Relaxed surfaces of GaIn7As8 (P-4m2)

Miller indices refer to the conventional cell with roughly a = 8.4 Å, c = 6.0 Å. A slab's termination, or an adsorbate's site, needn't be the most stable one. Unless it was free, the lattice is the bulk crystal's, which may come from another functional.

A (100) slab (16 As, 2 Ga and 14 In atoms), relaxed in r2SCAN+rVV10 with the first 16 atoms held:
32
Lattice="5.9619 0 0 0 8.4501 0 0 0 29.1189" pbc="T T F"
Ga 0 0 11.395
As 4.558 2.018 11.395
In 0.004 4.225 11.395
As 4.558 6.432 11.395
As 1.404 0 13.413
In 2.981 2.074 13.469
As 1.518 4.225 13.499
In 2.981 6.376 13.469
In 5.958 0 15.62
As 4.444 2.104 15.62
In 0 4.225 15.62
As 4.444 6.346 15.62
As 1.518 4.225 17.741
As 1.404 0 17.827
In 2.981 2.074 17.771
In 2.981 6.376 17.771
As 4.246 2.104 6.814
As 4.246 6.346 6.814
In 5.557 4.225 7.548
In 5.554 0 7.57
In 3.055 2.073 9.191
In 3.055 6.377 9.191
As 1.55 4.225 9.267
As 1.443 0 9.399
Ga 0.05 0 19.92
As 4.592 2.023 19.864
As 4.592 6.427 19.864
In 0.095 4.225 19.986
In 2.605 2.082 21.538
In 2.605 6.368 21.538
As 1.162 0 22.115
As 1.371 4.225 22.317

A (001) slab (16 As, 2 Ga and 14 In atoms), relaxed in r2SCAN+rVV10:
32
Lattice="8.4501 0 0 0 8.4501 0 0 0 26.2639" pbc="T T F"
In 6.37 2.03 8.248
In 2.08 6.42 8.248
As 3.89 2.119 8.384
As 4.56 6.331 8.384
As 0.382 1.973 8.579
As 8.069 6.477 8.579
In 4.225 0 10.037
In 4.225 4.225 10.045
Ga 0 0 10.121
In 0 4.225 10.069
As 6.417 0.022 11.541
As 2.033 8.428 11.541
As 2.113 4.249 11.622
As 6.338 4.201 11.622
In 2.086 2.091 13.1
In 6.364 6.359 13.1
In 6.359 2.086 13.164
In 2.091 6.364 13.164
As 4.201 2.113 14.642
As 4.249 6.338 14.642
As 0.022 2.033 14.723
As 8.428 6.417 14.723
Ga 0 0 16.143
In 4.225 0 16.195
In 0 4.225 16.227
In 4.225 4.225 16.219
As 6.477 0.382 17.685
As 1.973 8.069 17.685
As 6.331 3.89 17.88
As 2.119 4.56 17.88
In 2.03 2.08 18.016
In 6.42 6.37 18.016

A (100) slab (16 As, 2 Ga and 14 In atoms), relaxed in r2SCAN+rVV10 with the first 16 atoms held:
32
Lattice="5.9619 0 0 0 8.4501 0 0 0 29.2219" pbc="T T F"
In 5.958 0 11.395
As 4.444 2.104 11.395
In 0 4.225 11.395
As 4.444 6.346 11.395
In 2.981 2.074 13.546
As 1.518 4.225 13.516
In 2.981 6.376 13.546
As 1.404 0 13.602
Ga 0 0 15.62
As 4.558 2.018 15.62
In 0.004 4.225 15.62
As 4.558 6.432 15.62
As 1.404 0 17.638
In 2.981 2.074 17.694
As 1.518 4.225 17.724
In 2.981 6.376 17.694
As 4.395 1.98 6.846
As 4.395 6.47 6.846
In 5.581 4.225 7.513
Ga 5.58 0 7.612
In 3.049 2.08 9.131
In 3.049 6.37 9.131
As 1.446 0 9.201
As 1.547 4.225 9.246
In 0.06 0 19.949
As 4.476 2.111 19.859
As 4.476 6.339 19.859
In 0.069 4.225 19.962
In 2.573 2.121 21.617
In 2.573 6.329 21.617
As 1.259 0 22.315
As 1.247 4.225 22.344

A (100) slab (24 As, 3 Ga and 21 In atoms), relaxed in r2SCAN+rVV10 with the first 16 atoms held:
48
Lattice="5.9619 0 0 0 8.4501 0 0 0 37.5689" pbc="T T F"
In 5.958 0 15.62
As 4.444 2.104 15.62
In 0 4.225 15.62
As 4.444 6.346 15.62
As 1.518 4.225 17.741
As 1.404 0 17.827
In 2.981 2.074 17.771
In 2.981 6.376 17.771
Ga 0 0 19.845
As 4.558 2.018 19.845
In 0.004 4.225 19.845
As 4.558 6.432 19.845
As 1.404 0 21.863
In 2.981 2.074 21.919
As 1.518 4.225 21.949
In 2.981 6.376 21.919
As 4.257 2.101 6.729
As 4.257 6.35 6.729
In 5.557 0 7.513
In 5.549 4.225 7.491
In 3.038 2.069 9.089
In 3.038 6.381 9.089
As 1.548 4.225 9.206
As 1.436 0 9.354
As 4.55 2.016 11.283
As 4.55 6.434 11.283
Ga 0.013 0 11.38
In 0.031 4.225 11.356
As 1.41 0 13.4
In 3.01 2.074 13.414
In 3.01 6.376 13.414
As 1.527 4.225 13.482
In 0.022 0 24.12
As 4.449 2.106 24.089
In 0.03 4.225 24.13
As 4.449 6.344 24.089
In 2.997 2.092 26.257
As 1.481 4.225 26.327
In 2.997 6.358 26.257
As 1.407 0 26.363
Ga 0.041 0 28.448
As 4.577 2.019 28.377
As 4.577 6.431 28.377
In 0.056 4.225 28.567
In 2.589 2.076 30.05
In 2.589 6.374 30.05
As 1.145 0 30.645
As 1.383 4.225 30.866

A (111) slab (40 As, 5 Ga and 35 In atoms), relaxed in r2SCAN+rVV10 with the first 32 atoms held:
80
Lattice="10.3416 0 0 3.4371 9.7537 0 0 0 33.4782" pbc="T T F"
In 0.015 0.011 13.609
As 7.748 0.002 13.624
As 0.891 2.468 13.593
In 3.491 2.471 13.647
As 4.446 4.896 13.595
Ga 6.905 4.888 13.609
As 7.714 7.209 13.623
In 10.318 7.304 13.57
As 7.744 3.733 15.611
In 6.881 1.277 15.719
In 10.359 3.673 15.716
In 3.491 6.065 15.719
As 11.232 6.113 15.695
As 4.31 8.534 15.743
In 6.902 8.546 15.722
As 4.277 1.279 15.827
As 7.795 0.035 17.814
As 1.009 2.463 17.815
Ga 3.467 2.455 17.829
As 4.277 4.776 17.843
In 6.881 4.871 17.791
As 7.748 7.323 17.845
In 10.357 7.331 17.829
In 0.054 0.038 17.867
As 4.307 1.3 19.831
In 6.922 1.24 19.936
In 10.396 3.632 19.939
As 7.795 3.68 19.915
In 3.465 6.113 19.942
In 6.881 8.598 19.939
As 11.215 6.101 19.963
As 4.277 8.6 20.047
As 4.245 8.708 6.84
As 4.186 1.408 6.856
As 7.618 3.822 6.89
As 10.989 6.449 7.055
In 6.659 1.523 7.624
In 10.08 4.086 7.639
In 3.18 6.488 7.633
In 6.72 8.856 7.618
In 3.466 2.403 9.207
In 6.947 4.875 9.231
In 3.45 9.726 9.157
As 11.181 2.457 9.326
As 4.324 4.884 9.317
Ga 10.371 7.333 9.269
As 7.905 7.324 9.355
As 11.168 9.668 9.364
As 11.173 6.196 11.341
As 4.299 8.59 11.407
As 4.291 1.246 11.458
In 6.906 1.252 11.499
In 10.317 3.715 11.483
As 7.691 3.763 11.54
In 3.464 6.114 11.478
In 6.914 8.508 11.494
In 3.431 2.453 22.016
Ga 0.016 0.027 22.05
As 7.888 0.058 22.1
As 11.149 2.364 22.13
As 4.283 4.928 22.139
In 6.912 4.907 22.057
As 7.765 7.396 22.106
In 10.384 7.36 22.093
As 4.299 8.617 24.07
As 4.344 1.267 24.181
As 7.766 3.659 24.226
In 6.955 1.165 24.335
As 11.179 6.133 24.291
In 6.924 8.558 24.328
In 10.376 3.62 24.368
In 3.468 6.144 24.36
Ga 10.101 7.658 25.833
In 10.092 0.327 25.913
In 3.235 2.834 25.945
In 6.698 5.282 25.947
As 7.81 7.54 26.614
As 11.039 9.745 26.626
As 11.094 2.598 26.712
As 4.213 5.134 26.701

A (100) slab (24 As, 3 Ga and 21 In atoms), relaxed in r2SCAN+rVV10 with the first 16 atoms held:
48
Lattice="5.9619 0 0 0 8.4501 0 0 0 37.672" pbc="T T F"
Ga 0 0 15.62
As 4.558 2.018 15.62
In 0.004 4.225 15.62
As 4.558 6.432 15.62
As 1.404 0 17.638
In 2.981 2.074 17.694
As 1.518 4.225 17.724
In 2.981 6.376 17.694
In 5.958 0 19.845
As 4.444 2.104 19.845
In 0 4.225 19.845
As 4.444 6.346 19.845
In 2.981 2.074 21.996
As 1.518 4.225 21.966
In 2.981 6.376 21.996
As 1.404 0 22.052
As 4.387 1.976 6.758
As 4.387 6.474 6.758
In 5.553 4.225 7.455
Ga 5.558 0 7.559
In 3.016 2.073 9.025
In 3.016 6.377 9.025
As 1.414 0 9.162
As 1.532 4.225 9.176
As 4.422 2.107 11.279
As 4.422 6.343 11.279
In 5.957 0 11.394
In 0.015 4.225 11.35
In 3.008 2.078 13.49
As 1.519 4.225 13.494
In 3.008 6.372 13.49
As 1.413 0 13.6
Ga 0.017 0 24.107
As 4.566 2.017 24.086
In 0.034 4.225 24.126
As 4.566 6.433 24.086
As 1.379 0 26.17
In 2.992 2.071 26.175
In 2.992 6.379 26.175
As 1.505 4.225 26.287
As 4.461 2.109 28.363
As 4.461 6.341 28.363
In 0.04 0 28.483
In 0.042 4.225 28.51
In 2.556 2.119 30.121
In 2.556 6.331 30.121
As 1.251 0 30.841
As 1.245 4.225 30.878
